Relaxed structures: C2/c CaGa4O7(110) on R-3m RbLaO2(10-14)

2 cells of CaGa4O7(110) on 3 of RbLaO2(10-14), with [1-12] along [3-2-1-1]; the film is strained by +0.8% and −1.6% in the plane and +0.4% along its normal. The learned potential PET-MAD placed the film on the substrate, for up to three pairs of terminations. DFT then relaxed up to 6 Å on each side of the interface, with the rest of the substrate held and the rest of the film rigid, and the same atoms of each slab alone.

The interface (12 Ca, 48 Ga, 21 La, 126 O and 21 Rb atoms), relaxed in r2SCAN+rVV10:
228
Lattice="3.7224 7.7844 0 -7.4447 7.7844 0 0 0 53.76" pbc="T T F"
Rb -3.719 4.903 6.859
Rb 0.004 4.903 6.859
Rb -3.719 12.687 6.859
O -5.585 7.276 7.061
O -1.862 7.276 7.061
O 1.86 7.276 7.061
La -0.002 0.943 7.177
La -3.724 8.727 7.177
La -0.002 8.727 7.177
O -1.861 2.611 7.359
O -5.584 10.395 7.359
O -1.861 10.395 7.359
O 0.003 1.218 9.501
O -3.72 9.002 9.501
O 0.003 9.002 9.501
La -1.864 2.841 9.728
La -5.586 10.625 9.728
La -1.864 10.625 9.728
Rb -5.58 6.656 9.796
Rb -1.858 6.656 9.796
Rb 1.865 6.656 9.796
O -3.722 4.396 10.006
O 0 4.396 10.006
O -3.722 12.181 10.006
O -1.861 2.97 12.219
O -5.583 10.754 12.219
O -1.861 10.754 12.219
Rb 0 0.664 12.457
La -3.722 4.557 12.457
La 0 4.557 12.457
Rb -3.722 8.449 12.457
Rb 0 8.449 12.457
La -3.722 12.341 12.457
O -5.583 6.144 12.695
O -1.861 6.144 12.695
O 1.861 6.144 12.695
O -3.722 4.75 14.906
O 0 4.75 14.906
O -3.722 12.534 14.906
Rb -1.861 2.445 15.145
La -5.583 6.337 15.145
La -1.861 6.337 15.145
La 1.861 6.337 15.145
Rb -5.583 10.229 15.145
Rb -1.861 10.229 15.145
O 0 0.139 15.382
O -3.722 7.923 15.382
O 0 7.924 15.382
O -5.583 6.53 17.594
O -1.861 6.53 17.594
O 1.861 6.53 17.594
La 0 0.332 17.832
Rb -3.722 4.224 17.832
Rb 0 4.224 17.832
La -3.722 8.117 17.832
La 0 8.117 17.832
Rb -3.722 12.009 17.832
O -5.583 9.703 18.07
O -1.861 9.703 18.07
O 1.861 9.703 18.07
O 0.025 0.503 20.292
O -3.73 8.328 20.272
O -0.019 8.32 20.266
Rb -1.834 6.035 20.435
La -1.861 2.041 20.485
La -1.873 9.87 20.54
Rb -5.567 6.085 20.617
La -5.568 9.882 20.564
Rb 1.808 6.059 20.734
O -0.021 11.474 20.692
O 0.024 3.645 20.794
O -3.728 11.57 20.973
O -1.913 2.279 22.881
O -1.88 10.194 22.935
La -3.606 3.905 23.041
O -1.802 5.361 23.012
O -5.517 10.134 22.986
La -0.132 3.795 23.164
La -3.701 11.53 23.351
Rb -0.016 0.036 23.61
O 1.624 5.589 23.71
Rb -0.216 7.826 23.695
Rb -3.646 7.879 23.847
O -1.692 13.208 24.034
O -3.14 4.119 25.532
Ga 1.416 5.235 25.48
Ga -4.71 5.138 25.692
O -4.681 11.791 25.748
O -0.024 4.066 25.845
O -1.92 8.403 25.979
O -0.068 0.78 26.12
Ga -1.681 4.249 26.648
O -1.87 11.66 26.678
O -4.278 6.589 26.779
O 1.391 6.569 26.77
Ca -0.508 9.928 26.822
Ca -6.227 10.127 26.95
Ga -2.575 7.349 27.244
Ga -3.559 12.004 27.188
Ga 3.017 7.447 27.323
O -1.462 5.854 27.585
O -2.194 2.852 27.717
O -3.341 13.758 27.753
Ga 0.175 6.559 28.206
O -4.409 10.806 28.227
Ga -5.379 6.63 28.302
O -0.207 8.33 28.478
O -5.741 8.404 28.539
O -3.011 7.889 28.971
O 2.566 7.964 29.038
Ga -1.683 1.92 29.161
Ga -3.607 9.59 29.274
O 0.003 2.68 29.616
O 0.773 5.635 29.643
O -4.8 5.619 29.686
O -1.919 10.389 29.674
Ga -6.34 9.04 30.138
Ga -0.75 8.995 30.09
Ga -0.008 4.295 30.592
O 0.887 9.757 30.623
Ga -1.877 12.038 30.588
O -4.674 9.611 30.809
Ca -3.059 6.519 30.92
Ca 2.524 6.519 30.92
O -1.734 4.638 31.097
O -3.595 12.423 31.097
O -6.925 7.953 31.419
O -1.341 7.953 31.419
Ga -2.793 3.343 31.88
Ga -4.654 11.127 31.88
O 1.072 3.95 32.06
O -0.789 11.735 32.06
O -4.339 6.956 32.793
O 1.245 6.956 32.793
Ga -6.058 7.564 32.974
Ga -0.474 7.564 32.974
O -1.926 2.954 33.435
O -3.787 10.738 33.435
O -1.533 6.268 33.757
O -3.394 14.052 33.757
Ca -0.208 4.387 33.933
Ca -2.069 12.171 33.933
O -5.98 8.954 34.234
O -0.397 8.954 34.234
Ga -3.25 6.645 34.258
Ga 2.333 6.645 34.258
Ga -4.337 9.682 34.789
Ga 1.247 9.682 34.789
O -4.067 5.285 35.147
O 1.516 5.285 35.147
O -3.18 8.272 35.187
O 2.403 8.272 35.187
Ga 0.326 1.236 35.712
Ga -1.536 9.021 35.712
O -0.178 3 35.854
O -2.039 10.784 35.854
O -4.822 10.374 36.424
O 0.761 10.374 36.424
Ga -3.463 4.353 36.567
Ga -5.324 12.138 36.567
O -1.819 5.101 37.092
O -6.515 8.088 37.132
O -0.931 8.088 37.132
O -3.68 12.886 37.092
Ga -0.662 3.692 37.49
Ga -2.523 11.476 37.49
O 0.981 4.42 38.045
Ga -1.748 6.729 38.021
O -0.88 12.204 38.045
Ga -3.61 14.513 38.021
Ca -4.791 8.986 38.345
Ca 0.792 8.986 38.345
O -3.466 7.105 38.522
O 2.118 7.105 38.522
O -1.212 2.635 38.844
O -3.073 10.42 38.844
Ga -4.525 5.81 39.305
Ga 1.059 5.81 39.305
O -0.66 6.417 39.486
O -2.521 14.202 39.486
O -6.071 9.423 40.218
O -0.487 9.423 40.218
Ga -0.345 2.246 40.399
Ga -2.206 10.031 40.399
O -3.658 5.421 40.86
O 1.926 5.421 40.86
O -3.265 8.735 41.182
O 2.319 8.735 41.182
Ca -1.939 6.854 41.358
Ca -3.801 14.638 41.358
O -0.268 3.637 41.658
Ga -4.982 9.112 41.683
Ga 0.601 9.112 41.683
O -2.129 11.421 41.658
Ga 1.388 4.353 42.207
Ga -0.473 12.137 42.207
O -5.804 7.773 42.592
O -0.221 7.773 42.592
O -4.9 10.739 42.598
O 0.684 10.739 42.598
Ga -1.397 3.737 43.142
Ga -3.258 11.521 43.142
O -2.004 5.468 43.266
O -3.865 13.253 43.266
O 0.772 5.027 43.802
O -1.089 12.811 43.802
Ga -5.17 6.805 43.963
Ga 0.413 6.805 43.963
O -0.81 2.756 44.536
O -2.671 10.54 44.536
O -3.581 7.559 44.617
O 2.003 7.559 44.617
Ga -2.485 6.023 44.974
Ga -4.346 13.808 44.974
O -6.352 6.825 45.442
O -0.769 6.825 45.442
Ga -3.536 9.245 45.474
Ga 2.047 9.245 45.474
Ca 0.865 3.762 45.829
Ca -0.996 11.547 45.829
O -5.242 9.616 45.984
O 0.341 9.616 45.984
O -2.998 4.941 46.233
O -4.86 12.725 46.233
Ga -6.472 8.388 46.311
Ga -0.889 8.388 46.311
O -0.513 1.325 46.898
O -2.374 9.109 46.898

The strained slab of C2/c CaGa4O7(110) alone (12 Ca, 48 Ga and 84 O atoms), relaxed in r2SCAN+rVV10:
144
Lattice="3.7224 7.7844 0 -7.4447 7.7844 0 0 0 34.56" pbc="T T F"
O -2.636 4.248 6.534
O -4.497 12.032 6.534
Ga -4.112 4.963 7.142
Ga 1.471 4.963 7.142
O -0.125 0.617 7.183
O -1.988 8.402 7.184
O 0.231 3.738 7.435
O -1.63 11.523 7.436
Ca -5.875 9.603 7.598
Ca -0.292 9.603 7.598
Ga -1.469 4.114 7.957
O -4.234 6.537 7.982
O 1.349 6.537 7.982
Ga -3.33 11.899 7.957
Ga -2.519 7.337 8.449
Ga 3.065 7.337 8.449
O -1.42 5.802 8.809
O -3.281 13.586 8.81
O -2.338 2.824 8.896
O -4.199 10.608 8.897
Ga -5.413 6.562 9.464
Ga 0.171 6.562 9.463
O -5.774 8.34 9.619
O -0.191 8.339 9.619
O -3.005 7.891 10.152
O 2.578 7.891 10.151
Ga -1.742 1.84 10.287
Ga -3.604 9.624 10.287
O -0.098 2.623 10.81
O -4.78 5.583 10.824
O 0.804 5.583 10.824
O -1.96 10.407 10.81
Ga -6.381 9.018 11.217
Ga -0.798 9.018 11.217
Ga -0.02 4.241 11.739
Ga -1.881 12.025 11.739
O -4.728 9.727 11.774
O 0.855 9.727 11.774
Ca -3.057 6.513 12.055
Ca 2.527 6.513 12.055
O -1.731 4.632 12.232
O -3.593 12.416 12.232
O -6.922 7.946 12.554
O -1.339 7.946 12.554
Ga -2.79 3.336 13.015
Ga -4.651 11.121 13.015
O 1.074 3.944 13.195
O -0.787 11.728 13.195
O -4.336 6.95 13.928
O 1.247 6.95 13.928
Ga -6.055 7.557 14.109
Ga -0.472 7.557 14.109
O -1.923 2.947 14.57
O -3.785 10.732 14.57
O -1.53 6.262 14.892
O -3.392 14.046 14.892
Ca -0.205 4.381 15.068
Ca -2.066 12.165 15.068
Ga -3.248 6.638 15.393
Ga 2.336 6.638 15.393
O -5.978 8.948 15.368
O -0.394 8.948 15.368
Ga -4.334 9.676 15.924
Ga 1.249 9.676 15.924
O -4.065 5.278 16.282
O 1.518 5.278 16.282
O -3.178 8.266 16.322
O 2.406 8.266 16.322
Ga 0.328 1.23 16.847
Ga -1.533 9.014 16.847
O -0.176 2.993 16.989
O -2.037 10.778 16.989
O -4.82 10.367 17.559
O 0.764 10.367 17.559
Ga -3.46 4.347 17.702
Ga -5.322 12.131 17.702
O -1.816 5.095 18.227
O -3.677 12.88 18.227
O -6.513 8.082 18.267
O -0.929 8.082 18.267
Ga -0.659 3.685 18.625
Ga -2.521 11.47 18.625
O 0.984 4.413 19.18
Ga -1.746 6.723 19.156
O -0.877 12.198 19.18
Ga -3.607 14.507 19.156
Ca -4.789 8.98 19.48
Ca 0.795 8.98 19.48
O -3.463 7.099 19.657
O 2.12 7.099 19.657
O -1.209 2.629 19.979
O -3.071 10.413 19.979
Ga -4.522 5.803 20.44
Ga 1.061 5.803 20.44
O -0.657 6.411 20.62
O -2.519 14.195 20.62
O -6.068 9.417 21.353
O -0.485 9.417 21.353
Ga -0.342 2.24 21.534
Ga -2.204 10.024 21.534
O -3.655 5.415 21.995
O 1.928 5.415 21.995
O -3.262 8.729 22.317
O 2.321 8.729 22.317
Ca -1.937 6.848 22.493
Ca -3.798 14.632 22.493
O -0.265 3.63 22.793
Ga -4.98 9.105 22.818
Ga 0.604 9.105 22.818
O -2.126 11.415 22.793
Ga 1.39 4.346 23.342
Ga -0.471 12.131 23.342
O -5.802 7.767 23.727
O -0.218 7.767 23.727
O -4.897 10.733 23.733
O 0.686 10.733 23.733
Ga -1.395 3.731 24.277
Ga -3.256 11.515 24.277
O -2.002 5.462 24.401
O -3.863 13.247 24.401
O 0.775 5.021 24.937
O -1.086 12.805 24.937
Ga -5.168 6.799 25.098
Ga 0.416 6.799 25.098
O -0.807 2.75 25.671
O -2.668 10.534 25.671
O -3.578 7.553 25.751
O 2.005 7.553 25.751
Ga -2.482 6.017 26.109
Ga -4.343 13.801 26.109
O -6.35 6.819 26.576
O -0.767 6.819 26.576
Ga -3.534 9.239 26.609
Ga 2.05 9.239 26.609
Ca 0.868 3.756 26.964
Ca -0.994 11.54 26.964
O -5.24 9.61 27.119
O 0.344 9.61 27.119
O -2.996 4.935 27.368
Ga -6.47 8.381 27.446
Ga -0.886 8.381 27.446
O -4.857 12.719 27.368
O -0.51 1.319 28.033
O -2.371 9.103 28.033
